Relaxed structures from a DFT study of these cases:
- tetrakis(dimethylamido)hafnium adsorbed on a full inhibitor layer of acetic acid (bound by AcOH + OH* → C2H3O2* + H2O; 5.7 per nm²) on wurtzite CoO(0001) with 5.7 bridging OH per nm² (a model of cobalt's native oxide)
- the reaction [C2H3O2]* + Hf(NMe2)4 → NMe2* + [C2H3O2]Hf(NMe2)3* (Hf(NMe2)4 = tetrakis(dimethylamido)hafnium) at a full inhibitor layer of acetic acid (bound by AcOH + OH* → C2H3O2* + H2O; 5.7 per nm²) on wurtzite CoO(0001) with 5.7 bridging OH per nm² (a model of cobalt's native oxide)
- tetrakis(dimethylamido)hafnium adsorbed on a full inhibitor layer of acetic acid (bound by AcOH + OH* → C2H3O2* + H2O; 5.7 per nm²), less one molecule per cell, on wurtzite CoO(0001) with 5.7 bridging OH per nm² (a model of cobalt's native oxide)
- the reaction O-H* + Hf(NMe2)4 → O-Hf(NMe2)3* + HNMe2 (Hf(NMe2)4 = tetrakis(dimethylamido)hafnium) at a full inhibitor layer of acetic acid (bound by AcOH + OH* → C2H3O2* + H2O; 5.7 per nm²), less one molecule per cell, on wurtzite CoO(0001) with 5.7 bridging OH per nm² (a model of cobalt's native oxide)
- the reaction [C2H3O2]* + Hf(NMe2)4 → NMe2* + [C2H3O2]Hf(NMe2)3* (Hf(NMe2)4 = tetrakis(dimethylamido)hafnium) at a full inhibitor layer of acetic acid (bound by AcOH + OH* → C2H3O2* + H2O; 5.7 per nm²), less one molecule per cell, on wurtzite CoO(0001) with 5.7 bridging OH per nm² (a model of cobalt's native oxide)

They can include metastable forms and reference structures, such as a clean host or a free molecule. Learned potentials proposed many of the starting structures, and made any amorphous part.

A slab (C24Co48H56HfN4O64), relaxed in r2SCAN+rVV10 with the first 40 atoms held:
197
Lattice="12.7368 0 0 -6.3684 11.0304 0 0 0 30" pbc="T T F"
H 1.754 0.906 6
H 8.122 0.905 6.001
H 0.161 3.662 6
H 6.529 3.664 6.001
H -1.429 6.42 6.001
H 4.937 6.42 6
H -3.023 9.176 6.001
H 3.343 9.177 6.001
O 1.616 0.841 6.953
O 7.983 0.842 6.953
O 4.662 0.851 7.036
O 11.029 0.853 7.035
O 0.023 3.599 6.952
O 3.07 3.609 7.035
O 6.391 3.6 6.953
O 9.437 3.61 7.036
O -1.568 6.356 6.953
O 1.477 6.366 7.035
O 4.799 6.357 6.953
O 7.845 6.368 7.035
O -3.161 9.113 6.953
O -0.115 9.124 7.035
O 3.206 9.114 6.953
O 6.253 9.125 7.036
Co -0.131 1.685 7.573
Co 6.237 1.686 7.574
Co -1.722 4.443 7.574
Co 4.645 4.444 7.575
Co -3.314 7.199 7.574
Co 3.053 7.201 7.575
Co -4.906 9.958 7.574
Co 1.461 9.959 7.574
Co 3.227 1.888 7.74
Co 9.595 1.89 7.74
Co 1.635 4.645 7.739
Co 8.002 4.647 7.74
Co 0.044 7.403 7.741
Co 6.411 7.405 7.74
Co -1.549 10.16 7.74
Co 4.818 10.162 7.739
O 6.302 1.818 9.531
O -1.634 4.581 9.544
O 4.712 4.6 9.541
O 3.141 7.348 9.535
O -3.247 7.359 9.521
O 1.618 10.107 9.509
O -4.768 10.175 9.519
O -0.078 1.862 9.554
O 3.136 1.828 9.692
O 9.521 1.827 9.686
O 1.531 4.554 9.699
O 7.91 4.563 9.678
O -0.019 7.322 9.663
O 6.296 7.335 9.681
O -1.609 10.097 9.669
O 4.788 10.126 9.676
Co 7.89 0.9 10.195
Co 6.273 3.646 10.216
Co -1.667 6.426 10.175
Co -3.238 9.187 10.217
Co 0.027 9.198 10.21
Co 3.179 9.177 10.218
Co 6.415 9.216 10.231
Co 4.738 0.911 10.323
Co 1.487 0.956 10.286
Co -0.09 3.658 10.329
Co 3.157 3.676 10.333
Co 9.529 3.678 10.316
Co 1.582 6.418 10.303
Co 4.682 6.41 10.278
Co 7.924 6.43 10.264
Co 11.124 0.933 10.364
O 7.861 0.797 12.133
O -1.622 6.489 12.11
O 0.074 9.199 12.139
O 1.424 1 12.231
O 6.282 3.562 12.161
O 4.68 6.375 12.246
O 7.881 6.403 12.212
O -3.146 9.14 12.155
O 3.315 9.175 12.157
O 6.517 9.226 12.171
O 4.655 0.836 12.278
O 11.01 0.891 12.323
O -0.119 3.674 12.317
O 3.139 3.663 12.302
O 9.482 3.661 12.279
O 1.548 6.423 12.254
Co 6.293 1.728 12.82
Co 7.838 4.545 12.836
Co -1.684 4.695 12.842
Co -3.24 7.332 12.813
Co -0.041 7.382 12.815
Co 6.285 7.371 12.754
Co 1.689 10.023 12.809
Co -4.658 10.199 12.796
Co 3.06 1.819 12.904
Co 9.37 1.794 12.868
Co 4.767 4.533 12.928
Co 1.486 4.558 12.889
Co 3.137 7.376 12.899
Co -1.539 10.007 12.873
Co 4.908 10.071 12.878
Co -0.195 1.836 13.155
O -3.806 10.386 14.572
O 8.743 1.829 14.727
O 2.182 5.069 14.651
O -2.059 5.301 14.671
O 6.249 7.628 14.686
O 2.046 9.931 14.744
O 3.243 1.479 14.833
O 6.501 1.656 14.76
O 5.261 4.704 14.825
O 7.514 4.706 14.758
O -3.217 7.22 14.77
O -0.093 7.641 14.76
O 3.1 7.947 14.785
O -1.06 9.675 14.761
O 5.453 9.732 14.767
H 10.731 3.195 14.938
N -0.334 1.923 15.028
C 3.063 0.304 15.252
C 7.636 1.701 15.311
C -2.639 6.227 15.292
C -0.504 8.697 15.324
C 6.032 8.726 15.27
C 2.738 9.034 15.308
C 6.403 4.805 15.352
H 0.855 0.302 15.593
C -1.382 2.667 15.65
C 2.078 4.981 15.879
C 0.296 1.125 16.018
H 10.693 2.014 16.236
H 3.751 6.263 16.201
H -0.995 3.45 16.342
O 1.226 4.198 16.454
H 1.01 1.721 16.645
H -5.091 8.89 16.598
C 3.444 0.007 16.673
H 12.298 0.7 16.721
C 6.558 8.815 16.678
C 3.161 9.319 16.729
H 3.706 10.264 16.732
H 4.469 0.337 16.835
C 7.678 1.602 16.814
C 6.468 5.032 16.839
C 2.943 5.817 16.768
C -2.615 6.117 16.793
C -0.332 8.778 16.82
H -3.015 9.974 16.871
H 8.19 0.678 17.083
H 9.676 5.161 17.073
H 7.364 5.594 17.089
H -1.574 6.108 17.123
H 3.798 8.53 17.119
H 0.024 9.771 17.095
H 6.674 1.606 17.236
H 8.266 2.428 17.215
H 5.581 5.549 17.192
H 2.316 6.606 17.19
H 6.331 7.895 17.215
H 0.349 8.006 17.175
H 6.173 9.68 17.21
H 2.789 0.568 17.344
H 6.517 4.061 17.337
H -3.153 6.935 17.269
H -1.302 8.633 17.296
H 3.889 2.922 17.405
H 2.284 9.43 17.367
H 3.32 5.213 17.594
H 10.456 3.39 18.396
Hf 0.851 3.621 18.391
H 10.247 1.646 18.513
C 3.937 2.855 18.494
H 4.389 1.886 18.746
H 4.619 3.636 18.864
C 10.718 2.514 18.996
H 12.034 0.241 19.126
N -0.586 2.349 19.088
N 2.625 2.983 19.091
N 0.554 5.345 19.429
H -1.547 5.178 19.484
H -0.943 6.838 19.534
H 1.541 7.213 19.607
H 0.819 0.913 19.724
C -0.261 1.074 19.696
H 2.591 5.791 19.721
C -0.746 5.809 19.872
H 10.255 2.632 19.988
C 1.605 6.179 19.979
C 2.66 2.806 20.533
H 12.093 1.002 20.726
H 2.986 1.792 20.806
H 1.667 2.962 20.972
H 3.346 3.52 21.01
H -0.821 5.803 20.97
H 1.538 6.227 21.077

A slab (C24Co48H56HfN4O64), relaxed in r2SCAN+rVV10 with the first 40 atoms held:
197
Lattice="12.7368 0 0 -6.3684 11.0304 0 0 0 30" pbc="T T F"
H 1.754 0.906 6
H 8.122 0.905 6.001
H 0.161 3.662 6
H 6.529 3.664 6.001
H -1.429 6.42 6.001
H 4.937 6.42 6
H -3.023 9.176 6.001
H 3.343 9.177 6.001
O 1.616 0.841 6.953
O 7.983 0.842 6.953
O 4.662 0.851 7.036
O 11.029 0.853 7.035
O 0.023 3.599 6.952
O 3.07 3.609 7.035
O 6.391 3.6 6.953
O 9.437 3.61 7.036
O -1.568 6.356 6.953
O 1.477 6.366 7.035
O 4.799 6.357 6.953
O 7.845 6.368 7.035
O -3.161 9.113 6.953
O -0.115 9.124 7.035
O 3.206 9.114 6.953
O 6.253 9.125 7.036
Co -0.131 1.685 7.573
Co 6.237 1.686 7.574
Co -1.722 4.443 7.574
Co 4.645 4.444 7.575
Co -3.314 7.199 7.574
Co 3.053 7.201 7.575
Co -4.906 9.958 7.574
Co 1.461 9.959 7.574
Co 3.227 1.888 7.74
Co 9.595 1.89 7.74
Co 1.635 4.645 7.739
Co 8.002 4.647 7.74
Co 0.044 7.403 7.741
Co 6.411 7.405 7.74
Co -1.549 10.16 7.74
Co 4.818 10.162 7.739
O 6.34 1.822 9.529
O -1.641 4.582 9.543
O 3.132 7.338 9.529
O -3.26 7.363 9.533
O 1.601 10.099 9.511
O -4.779 10.164 9.522
O -0.069 1.874 9.553
O 4.704 4.567 9.551
O 3.144 1.818 9.693
O 9.534 1.803 9.681
O 1.533 4.553 9.701
O 7.9 4.577 9.669
O -0.031 7.316 9.666
O 6.304 7.321 9.677
O -1.624 10.094 9.671
O 4.775 10.12 9.674
Co 7.908 0.885 10.218
Co 6.293 3.644 10.235
Co -1.681 6.425 10.189
Co 4.683 6.399 10.242
Co -3.25 9.187 10.24
Co 0.011 9.191 10.213
Co 3.165 9.168 10.206
Co 6.401 9.201 10.225
Co 1.489 0.949 10.271
Co 4.767 0.918 10.293
Co -0.094 3.668 10.337
Co 9.509 3.665 10.275
Co 1.574 6.414 10.306
Co 7.922 6.423 10.308
Co 11.141 0.927 10.359
Co 3.141 3.661 10.35
O -1.635 6.485 12.129
O 3.288 9.141 12.143
O 0.053 9.204 12.144
O 7.94 0.778 12.158
O 4.779 0.903 12.249
O 1.435 0.972 12.22
O 6.335 3.583 12.178
O 9.411 3.595 12.215
O 4.689 6.37 12.203
O -3.168 9.212 12.189
O 6.462 9.184 12.162
O 11.097 0.88 12.322
O 3.072 3.611 12.336
O -0.127 3.729 12.32
O 1.558 6.432 12.256
O 7.893 6.39 12.252
Co 4.747 4.511 12.785
Co -1.765 4.65 12.757
Co 6.289 7.34 12.783
Co -3.245 7.382 12.815
Co -0.042 7.381 12.809
Co 1.686 9.996 12.821
Co -4.742 10.167 12.836
Co 3.111 1.738 12.86
Co 6.415 1.759 12.859
Co 9.463 1.769 12.88
Co 3.158 7.354 12.903
Co 4.865 10.043 12.862
Co -1.53 10.078 12.851
Co 7.879 4.542 12.995
Co 1.492 4.601 12.952
Co -0.123 1.847 13.134
O -2.927 5.143 14.332
O 3.291 1.031 14.684
O 4.969 4.685 14.711
O -0.354 7.62 14.72
O 6.199 7.611 14.712
O 1.921 9.754 14.749
O 6.785 1.683 14.785
O 9.038 1.81 14.793
H -0.715 4.242 14.84
O 1.58 5.257 14.847
O -3.315 7.281 14.798
O 2.98 7.762 14.813
O 5.199 9.626 14.764
O -1.313 9.661 14.763
O -4.395 10.244 14.768
O 7.213 4.703 14.869
N -0.224 2.197 14.989
C -3.102 6.096 15.155
C 2.741 0.071 15.291
C -0.839 8.627 15.306
C 5.816 8.661 15.297
C 2.504 8.799 15.345
C 7.912 1.7 15.355
C 6.054 4.786 15.35
C -0.798 3.399 15.526
H 1.753 2.765 15.631
H 3.394 3.401 15.599
H 0.153 0.262 15.699
H -1.857 3.269 15.793
C -0.303 1.192 16.017
C 1.874 4.818 15.964
C 2.444 3.46 16.129
H 11.388 0.977 16.302
H -0.275 3.701 16.456
C -3.042 5.774 16.617
H 9.232 4.804 16.789
C 5.923 4.99 16.836
C -0.873 8.565 16.81
C 6.133 8.734 16.768
C 2.658 8.954 16.832
C -3.377 11.005 16.77
H 0.209 1.539 16.94
C 7.921 1.629 16.86
H -1.989 5.713 16.914
H 7.187 8.487 16.897
H 4.003 0.308 16.992
O 1.66 5.538 17.04
H 5.018 5.562 17.044
H 3.518 9.607 17.004
H -1.897 8.353 17.122
H -3.542 9.989 17.121
H 8.772 1.041 17.2
H 6.985 1.214 17.231
H 8.037 2.645 17.248
H 2.58 3.186 17.173
H 6.799 5.494 17.239
H -3.532 6.55 17.204
H -0.219 7.765 17.156
H 1.782 9.446 17.249
H -0.583 9.525 17.236
H 5.922 9.718 17.179
H 2.284 0.637 17.275
H 5.828 4.008 17.308
H 2.831 7.992 17.312
H 5.543 7.982 17.296
H -2.092 3.893 18.482
H -0.519 3.121 18.635
H 4.07 2.867 18.877
H 4.05 4.627 19.005
Hf 1.328 5.294 19.035
C -1.23 3.776 19.151
H 0.574 8.128 19.195
C 3.743 3.704 19.512
N -0.622 5.054 19.486
H -2.423 6.159 19.523
H 2.073 8.956 19.612
H 2.101 1.581 19.743
N 2.309 3.684 19.735
C 1.381 8.167 19.934
H -1.57 3.252 20.055
N 2.048 6.884 20.051
C -1.556 5.931 20.159
C 1.876 2.458 20.368
H -1.077 6.874 20.429
H 4.301 3.648 20.457
H 0.802 2.479 20.552
H 3.922 7.667 20.637
H 0.939 8.477 20.892
C 3.159 6.952 20.977
H -1.938 5.472 21.081
H 3.633 5.976 21.087
H 2.381 2.311 21.332
H 2.828 7.277 21.973

A slab (C16Co48H32O64), relaxed in r2SCAN+rVV10 with the first 40 atoms held:
160
Lattice="12.7368 0 0 -6.3684 11.0304 0 0 0 25" pbc="T T F"
H 1.754 0.906 6.001
H 8.122 0.905 6.001
H 0.161 3.662 6
H 6.529 3.664 6.001
H -1.429 6.42 6.001
H 4.937 6.42 6.001
H -3.023 9.176 6.001
H 3.343 9.177 6.001
O 1.616 0.841 6.953
O 7.983 0.842 6.953
O 4.662 0.851 7.036
O 11.029 0.853 7.035
O 0.023 3.599 6.952
O 3.07 3.609 7.035
O 6.391 3.6 6.953
O 9.437 3.61 7.036
O -1.568 6.356 6.953
O 1.477 6.366 7.035
O 4.799 6.357 6.953
O 7.845 6.368 7.035
O -3.161 9.113 6.953
O -0.115 9.124 7.035
O 3.206 9.114 6.953
O 6.253 9.125 7.036
Co -0.131 1.685 7.573
Co 6.237 1.686 7.574
Co -1.722 4.443 7.574
Co 4.645 4.444 7.574
Co -3.314 7.199 7.574
Co 3.053 7.201 7.574
Co -4.906 9.958 7.574
Co 1.461 9.959 7.574
Co 3.227 1.888 7.74
Co 9.595 1.89 7.74
Co 1.635 4.645 7.739
Co 8.002 4.647 7.74
Co 0.044 7.403 7.741
Co 6.411 7.405 7.739
Co -1.549 10.16 7.74
Co 4.818 10.162 7.739
O -0.056 1.825 9.528
O 6.334 1.834 9.532
O -1.688 4.621 9.529
O 4.709 4.587 9.549
O -3.238 7.336 9.55
O 3.137 7.345 9.532
O -4.756 10.113 9.517
O 1.598 10.111 9.513
O 3.179 1.85 9.689
O 9.525 1.844 9.687
O 1.518 4.581 9.682
O 7.91 4.586 9.677
O -0.058 7.324 9.675
O 6.327 7.327 9.683
O -1.621 10.11 9.681
O 4.792 10.113 9.679
Co 1.547 0.911 10.166
Co 7.904 0.901 10.218
Co -0.134 3.678 10.187
Co 6.298 3.662 10.237
Co 4.7 6.418 10.247
Co 0.012 9.196 10.235
Co 3.164 9.177 10.199
Co 4.78 0.928 10.327
Co 11.111 0.923 10.322
Co 3.131 3.699 10.331
Co -1.674 6.417 10.295
Co 1.559 6.445 10.305
Co -3.22 9.153 10.257
Co 6.41 9.193 10.265
Co 9.51 3.701 10.353
Co 7.934 6.423 10.353
O 1.587 0.883 12.129
O -0.215 3.582 12.125
O 3.299 9.17 12.134
O 7.94 0.803 12.156
O 6.339 3.608 12.178
O -1.584 6.4 12.242
O 4.728 6.402 12.21
O -3.142 9.144 12.213
O 0.061 9.214 12.165
O 6.489 9.222 12.203
O 4.756 0.935 12.292
O 11.045 0.897 12.322
O 3.017 3.698 12.308
O 9.474 3.684 12.29
O 1.554 6.448 12.259
O 7.893 6.404 12.299
Co -0.008 1.765 12.528
Co 4.737 4.54 12.771
Co 1.371 4.597 12.822
Co 1.696 10.023 12.83
Co -1.536 10.086 12.846
Co 3.136 1.836 12.877
Co 6.418 1.79 12.87
Co 9.428 1.847 12.886
Co -3.195 7.307 12.886
Co -0.051 7.398 12.902
Co 3.171 7.37 12.859
Co 6.311 7.376 12.852
Co -4.665 10.119 12.895
Co 4.862 10.055 12.878
Co -1.661 4.604 13.128
Co 7.879 4.55 13.065
O 0.125 4.861 14.318
O 9.692 5.085 14.507
O 4.8 4.478 14.702
O 2.919 1.494 14.779
O 6.788 1.664 14.785
O 9.037 1.811 14.792
O -3.338 7.257 14.849
O 2.872 7.718 14.761
O -0.346 7.823 14.792
O 6.101 7.752 14.754
O -1.442 9.793 14.766
O 1.935 9.767 14.756
O 5.201 9.819 14.794
O -4.451 10.504 14.802
O 7.029 4.708 14.872
C -3.263 6.073 15.283
C 2.391 8.74 15.334
C -0.954 8.78 15.35
C 5.777 8.827 15.333
C 2.465 0.466 15.364
C 7.917 1.66 15.358
C 5.874 4.6 15.362
H 2.198 3.842 15.625
C 0.343 4.943 15.626
H 2.383 5.588 15.602
C 1.786 4.774 16.021
O -0.55 5.122 16.429
C 9.276 5.83 16.741
C -1.146 8.711 16.838
C 2.388 8.732 16.836
C 6.117 8.912 16.794
C 2.568 0.465 16.862
C 7.933 1.502 16.851
C 5.72 4.595 16.857
H 9.028 4.786 16.91
H 7.199 8.805 16.882
H -2.216 8.604 17.022
H 1.875 4.78 17.106
H 4.878 5.228 17.137
H 8.498 6.49 17.122
H 3.559 0.813 17.151
H 8.8 0.918 17.152
H 7.009 1.046 17.199
H 5.476 3.575 17.166
H -2.518 6.04 17.247
H 2.196 7.725 17.206
H 3.378 9.04 17.179
H 1.656 9.433 17.226
H 5.8 9.858 17.226
H 1.838 1.173 17.263
H 8.028 2.495 17.299
H -0.617 7.861 17.262
H 5.662 8.074 17.324
H -0.826 9.647 17.297
H -3.994 10.508 17.271
H 6.63 4.918 17.355

A slab (C22Co48H54HfN4O63), relaxed in r2SCAN+rVV10 with the first 40 atoms held:
192
Lattice="12.7368 0 0 -6.3684 11.0304 0 0 0 30" pbc="T T F"
H 1.754 0.906 6
H 8.122 0.905 6.001
H 0.161 3.662 6
H 6.529 3.664 6.001
H -1.429 6.42 6.001
H 4.937 6.42 6
H -3.023 9.176 6.001
H 3.343 9.177 6.001
O 1.616 0.841 6.953
O 7.983 0.842 6.953
O 4.662 0.851 7.036
O 11.029 0.853 7.035
O 0.023 3.599 6.952
O 3.07 3.609 7.035
O 6.391 3.6 6.953
O 9.437 3.61 7.036
O -1.568 6.356 6.953
O 1.477 6.366 7.035
O 4.799 6.357 6.953
O 7.845 6.368 7.035
O -3.161 9.113 6.953
O -0.115 9.124 7.035
O 3.206 9.114 6.953
O 6.253 9.125 7.036
Co -0.131 1.685 7.573
Co 6.237 1.686 7.574
Co -1.722 4.443 7.574
Co 4.645 4.444 7.575
Co -3.314 7.199 7.574
Co 3.053 7.201 7.575
Co -4.906 9.958 7.574
Co 1.461 9.959 7.574
Co 3.227 1.888 7.74
Co 9.595 1.89 7.74
Co 1.635 4.645 7.739
Co 8.002 4.647 7.74
Co 0.044 7.403 7.741
Co 6.411 7.405 7.74
Co -1.549 10.16 7.74
Co 4.818 10.162 7.739
O -0.059 1.84 9.536
O 6.34 1.776 9.521
O -1.679 4.601 9.532
O 4.718 4.606 9.538
O 3.124 7.343 9.54
O -3.24 7.365 9.531
O -4.761 10.145 9.524
O 1.593 10.092 9.516
O 9.539 1.84 9.694
O 3.184 1.854 9.699
O 1.576 4.561 9.698
O 7.89 4.584 9.667
O -0.029 7.318 9.674
O 6.287 7.356 9.677
O -1.632 10.084 9.684
O 4.77 10.141 9.681
Co 1.537 0.945 10.212
Co 7.925 0.881 10.218
Co 6.276 3.618 10.173
Co -0.095 3.679 10.191
Co -1.673 6.43 10.216
Co 0.007 9.189 10.244
Co 3.164 9.176 10.211
Co 6.395 9.23 10.248
Co 4.773 0.904 10.329
Co 9.491 3.694 10.326
Co 1.569 6.42 10.329
Co 4.682 6.419 10.264
Co 7.913 6.448 10.259
Co -3.244 9.17 10.281
Co 11.132 0.944 10.379
Co 3.188 3.692 10.385
O 6.289 3.426 12.078
O -0.133 3.69 12.136
O 7.989 0.768 12.156
O 1.529 0.974 12.159
O -1.609 6.437 12.159
O 4.688 6.399 12.233
O 7.868 6.442 12.198
O -3.202 9.101 12.245
O 0.045 9.194 12.182
O 3.297 9.156 12.15
O 6.46 9.255 12.187
O 4.73 0.847 12.292
O 9.39 3.714 12.285
O 1.52 6.401 12.295
O 11.081 0.933 12.359
O 3.224 3.718 12.377
Co 1.501 4.531 12.846
Co -1.69 4.621 12.828
Co 7.739 4.585 12.843
Co 6.277 7.407 12.793
Co 1.691 9.996 12.846
Co 6.412 1.673 12.85
Co 3.148 1.826 12.882
Co -0.034 1.889 12.885
Co 9.44 1.854 12.899
Co 4.906 4.575 12.923
Co -3.227 7.26 12.867
Co -0.056 7.381 12.89
Co 3.131 7.358 12.869
Co -1.577 10.021 12.866
Co 4.849 10.088 12.896
Co -4.701 10.185 12.859
O 6.372 4.867 14.213
O 1.038 4.294 14.722
O -2.066 4.806 14.744
O -3.348 6.66 14.736
O 6.144 7.727 14.73
O 2.993 1.447 14.791
O 6.767 1.496 14.763
O 8.988 1.869 14.797
O 0.035 2.277 14.799
H 6.393 5.661 14.764
O -0.421 7.652 14.799
O 2.826 7.669 14.772
O -1.538 9.611 14.776
O 1.872 9.709 14.776
O 5.129 9.735 14.814
O -4.505 10.525 14.775
C 7.887 1.567 15.344
C 0.447 3.354 15.324
C -2.838 5.64 15.291
C 2.354 8.688 15.35
C 5.726 8.757 15.343
C 2.409 0.477 15.356
C -1.058 8.595 15.353
H 3.408 4.106 15.577
H 4.35 5.605 15.746
C 3.672 4.916 16.271
H 2.758 5.468 16.491
H 6.125 3.86 16.593
H 4.953 2.544 16.666
H 8.931 4.452 16.746
C 9.52 5.373 16.722
C 7.925 1.302 16.823
C 0.262 3.526 16.804
C -1.308 8.492 16.833
C 5.962 8.778 16.826
C 2.348 0.492 16.857
C 2.387 8.707 16.851
H 0.019 4.567 17.014
H -2.371 8.286 16.973
H 7.028 8.631 17.006
H 8.81 0.715 17.06
H 7.019 0.793 17.145
H 8.933 6.19 17.133
H 1.302 0.463 17.166
H -0.51 2.859 17.181
C 5.323 3.426 17.208
H 1.452 9.106 17.243
H 3.185 9.386 17.161
H -3.535 10.626 17.245
H 2.831 1.38 17.258
H 1.212 3.3 17.297
H -2.324 5.2 17.323
H -0.724 7.69 17.278
H 2.59 7.718 17.258
H 5.43 7.943 17.288
H -1.089 9.445 17.317
H 5.635 9.717 17.266
H 8.005 2.254 17.353
N 4.267 4.386 17.478
H 5.778 3.078 18.148
H 6.74 5.752 18.201
H 0.9 6.718 18.834
H 1.246 5.028 19.229
H 4.124 1.677 19.259
C 7.03 5.766 19.254
Hf 4.074 4.825 19.434
H 7.862 5.053 19.383
H 7.43 6.768 19.477
C 1.377 6.06 19.577
H 2.563 8.469 19.642
N 2.782 6.368 19.752
H 2.604 1.301 20.085
N 5.903 5.439 20.096
C 3.578 1.806 20.197
C 2.988 7.691 20.294
H 4.054 7.891 20.408
N 3.426 3.207 20.517
H 0.812 6.162 20.517
H 4.131 1.266 20.982
H 2.51 7.806 21.28
C 6.261 5.422 21.498
H 1.722 2.936 21.75
H 7.054 4.689 21.713
C 2.726 3.389 21.772
H 6.624 6.404 21.836
H 2.599 4.453 21.995
H 5.397 5.159 22.116
H 3.267 2.931 22.615

A slab (C22Co48H54HfN4O63), relaxed in r2SCAN+rVV10 with the first 40 atoms held:
192
Lattice="12.7368 0 0 -6.3684 11.0304 0 0 0 30" pbc="T T F"
H 1.754 0.906 6
H 8.122 0.905 6.001
H 0.161 3.662 6
H 6.529 3.664 6.001
H -1.429 6.42 6.001
H 4.937 6.42 6
H -3.023 9.176 6.001
H 3.343 9.177 6.001
O 1.616 0.841 6.953
O 7.983 0.842 6.953
O 4.662 0.851 7.036
O 11.029 0.853 7.035
O 0.023 3.599 6.952
O 3.07 3.609 7.035
O 6.391 3.6 6.953
O 9.437 3.61 7.036
O -1.568 6.356 6.953
O 1.477 6.366 7.035
O 4.799 6.357 6.953
O 7.845 6.368 7.035
O -3.161 9.113 6.953
O -0.115 9.124 7.035
O 3.206 9.114 6.953
O 6.253 9.125 7.036
Co -0.131 1.685 7.573
Co 6.237 1.686 7.574
Co -1.722 4.443 7.574
Co 4.645 4.444 7.575
Co -3.314 7.199 7.574
Co 3.053 7.201 7.575
Co -4.906 9.958 7.574
Co 1.461 9.959 7.574
Co 3.227 1.888 7.74
Co 9.595 1.89 7.74
Co 1.635 4.645 7.739
Co 8.002 4.647 7.74
Co 0.044 7.403 7.741
Co 6.411 7.405 7.74
Co -1.549 10.16 7.74
Co 4.818 10.162 7.739
O -0.056 1.841 9.535
O 6.338 1.778 9.52
O -1.675 4.601 9.531
O 4.717 4.607 9.538
O 3.124 7.346 9.538
O -3.239 7.366 9.53
O -4.759 10.146 9.523
O 1.591 10.095 9.515
O 9.54 1.842 9.695
O 3.186 1.855 9.7
O 1.579 4.561 9.697
O 7.889 4.586 9.666
O -0.028 7.32 9.673
O 6.285 7.358 9.676
O -1.633 10.085 9.685
O 4.771 10.143 9.681
Co 1.538 0.945 10.215
Co 7.923 0.884 10.218
Co 6.276 3.619 10.173
Co -0.092 3.679 10.192
Co -1.673 6.43 10.215
Co 0.006 9.191 10.245
Co 3.162 9.179 10.208
Co 6.396 9.232 10.247
Co 4.774 0.903 10.332
Co 9.492 3.698 10.323
Co 1.57 6.42 10.324
Co 4.681 6.419 10.262
Co 7.913 6.452 10.256
Co -3.244 9.17 10.286
Co 11.134 0.947 10.377
Co 3.189 3.692 10.389
O 6.293 3.429 12.079
O -0.121 3.691 12.137
O 3.296 9.165 12.146
O 7.989 0.776 12.155
O 1.532 0.971 12.161
O -1.608 6.438 12.157
O 4.691 6.4 12.229
O 7.867 6.449 12.194
O 0.049 9.198 12.184
O 6.458 9.261 12.186
O 4.734 0.847 12.295
O 9.394 3.722 12.281
O 1.524 6.402 12.288
O -3.201 9.099 12.251
O 11.087 0.942 12.358
O 3.229 3.717 12.382
Co -1.68 4.622 12.825
Co 7.742 4.591 12.84
Co 6.278 7.413 12.79
Co 1.695 10.006 12.847
Co 6.413 1.677 12.858
Co 3.149 1.823 12.889
Co -0.027 1.893 12.891
Co 9.444 1.862 12.89
Co 1.509 4.535 12.854
Co 4.913 4.576 12.924
Co -3.225 7.258 12.873
Co -0.05 7.38 12.881
Co 3.136 7.364 12.857
Co -1.573 10.019 12.871
Co 4.848 10.096 12.892
Co -4.703 10.184 12.865
O 6.379 4.874 14.214
O 1.054 4.301 14.733
O -2.077 4.768 14.738
O -3.373 6.612 14.726
O 2.782 7.663 14.749
O 6.116 7.718 14.727
O 3.032 1.404 14.791
O 6.768 1.519 14.772
O 8.994 1.871 14.788
O 0.075 2.272 14.805
H 6.396 5.675 14.757
O -0.451 7.619 14.788
O -1.564 9.579 14.777
O 1.824 9.7 14.779
O 5.096 9.724 14.807
O -4.495 10.499 14.785
C 7.893 1.586 15.344
C 0.49 3.343 15.335
C -2.883 5.577 15.273
C -1.106 8.547 15.345
C 2.263 8.653 15.338
C 5.67 8.737 15.341
C 2.478 0.418 15.36
H 3.415 4.18 15.591
H 4.379 5.664 15.738
C 3.685 4.999 16.271
H 2.779 5.571 16.472
H 6.111 3.911 16.623
H 8.42 4.731 16.555
H 4.923 2.612 16.739
C 9.374 5.258 16.661
C 7.943 1.337 16.825
C 0.329 3.503 16.82
C -1.39 8.417 16.817
C 2.136 8.542 16.829
C 5.852 8.735 16.832
C 2.585 0.379 16.857
H -0.132 4.472 17.017
H 1.459 7.714 17.046
H -2.466 8.518 16.972
H 6.92 8.66 17.045
H 3.622 0.143 17.108
H 8.814 0.726 17.056
H 7.026 0.863 17.169
H -0.267 2.698 17.243
H 10.07 4.6 17.177
H -3.55 6.167 17.23
H -1.044 7.46 17.202
H 2.365 1.363 17.271
H 8.065 2.294 17.34
H 1.323 3.518 17.279
C 5.306 3.506 17.253
H 5.379 7.845 17.255
H 3.097 8.282 17.271
H 1.75 9.459 17.265
H 5.44 9.634 17.284
H -4.442 10.658 17.287
H -0.9 9.23 17.357
N 4.26 4.486 17.495
H 5.761 3.18 18.201
H 6.75 5.859 18.202
H 0.761 6.719 19.036
H 4.018 1.778 19.166
C 7.014 5.941 19.259
Hf 4.075 4.928 19.449
H 1.183 5.034 19.382
H 7.867 5.268 19.448
H 7.375 6.969 19.431
C 1.315 6.065 19.728
H 2.409 8.502 19.669
N 2.72 6.414 19.791
H 2.56 1.422 20.101
C 3.556 1.892 20.149
N 5.88 5.625 20.096
C 2.915 7.754 20.297
H 3.979 8 20.325
N 3.476 3.286 20.52
H 0.825 6.148 20.712
H 4.152 1.309 20.869
H 2.511 7.869 21.316
C 6.209 5.703 21.503
C 2.896 3.452 21.837
H 7.024 5.014 21.775
H 6.528 6.717 21.79
H 1.884 3.019 21.895
H 2.81 4.513 22.094
H 5.343 5.445 22.122
H 3.501 2.967 22.619
